Relaxed structures: Zr5Ni2Pt

In Zr5Ni2Pt, every Pt atom was replaced by Rh, Pd, Ag or Au. Each began in the structure of Zr5Ni2Pt, and the atoms and the lattice relaxed within its symmetry.

Zr5Ni2Pt (P-4m2), relaxed in GAM (VASP):
{"group": "P-4m2", "cell": {"a": 5.327, "c": 5.304}, "sites": [["Ni", "2g", 0, 0.5, 0.7686], ["Pt", "1d", 0, 0, 0.5], ["Zr", "1a", 0, 0, 0], ["Zr", "4k", 0.2485, 0.5, 0.2601]]}

Zr5Ni2Rh (P-4m2), relaxed in PBEsol (VASP):
{"group": "P-4m2", "cell": {"a": 5.239, "c": 5.117}, "sites": [["Ni", "2g", 0, 0.5, 0.7749], ["Rh", "1d", 0, 0, 0.5], ["Zr", "1a", 0, 0, 0], ["Zr", "4k", 0.2462, 0.5, 0.263]]}

Zr5Ni2Rh (P-4m2), relaxed in GAM (VASP):
{"group": "P-4m2", "cell": {"a": 5.357, "c": 5.213}, "sites": [["Ni", "2g", 0, 0.5, 0.7673], ["Rh", "1d", 0, 0, 0.5], ["Zr", "1a", 0, 0, 0], ["Zr", "4k", 0.2475, 0.5, 0.2601]]}

Zr5Ni2Pd (P-4m2), relaxed in PBEsol (VASP):
{"group": "P-4m2", "cell": {"a": 5.232, "c": 5.191}, "sites": [["Ni", "2g", 0, 0.5, 0.7775], ["Pd", "1d", 0, 0, 0.5], ["Zr", "1a", 0, 0, 0], ["Zr", "4k", 0.2491, 0.5, 0.2605]]}

Zr5Ni2Pd (P-4m2), relaxed in GAM (VASP):
{"group": "P-4m2", "cell": {"a": 5.365, "c": 5.278}, "sites": [["Ni", "2g", 0, 0.5, 0.7704], ["Pd", "1d", 0, 0, 0.5], ["Zr", "1a", 0, 0, 0], ["Zr", "4k", 0.2497, 0.5, 0.2582]]}

Zr5Ni2Ag (P-4m2), relaxed in PBEsol (VASP):
{"group": "P-4m2", "cell": {"a": 5.209, "c": 5.351}, "sites": [["Ag", "1d", 0, 0, 0.5], ["Ni", "2g", 0, 0.5, 0.7781], ["Zr", "1a", 0, 0, 0], ["Zr", "4k", 0.2515, 0.5, 0.2575]]}

Zr5Ni2Ag (P-4m2), relaxed in GAM (VASP):
{"group": "P-4m2", "cell": {"a": 5.351, "c": 5.439}, "sites": [["Ag", "1d", 0, 0, 0.5], ["Ni", "2g", 0, 0.5, 0.7707], ["Zr", "1a", 0, 0, 0], ["Zr", "4k", 0.2511, 0.5, 0.2557]]}

Zr5Ni2Au (P-4m2), relaxed in PBEsol (VASP):
{"group": "P-4m2", "cell": {"a": 5.205, "c": 5.335}, "sites": [["Au", "1d", 0, 0, 0.5], ["Ni", "2g", 0, 0.5, 0.7802], ["Zr", "1a", 0, 0, 0], ["Zr", "4k", 0.2512, 0.5, 0.2587]]}

Zr5Ni2Au (P-4m2), relaxed in GAM (VASP):
{"group": "P-4m2", "cell": {"a": 5.334, "c": 5.423}, "sites": [["Au", "1d", 0, 0, 0.5], ["Ni", "2g", 0, 0.5, 0.7711], ["Zr", "1a", 0, 0, 0], ["Zr", "4k", 0.2505, 0.5, 0.257]]}
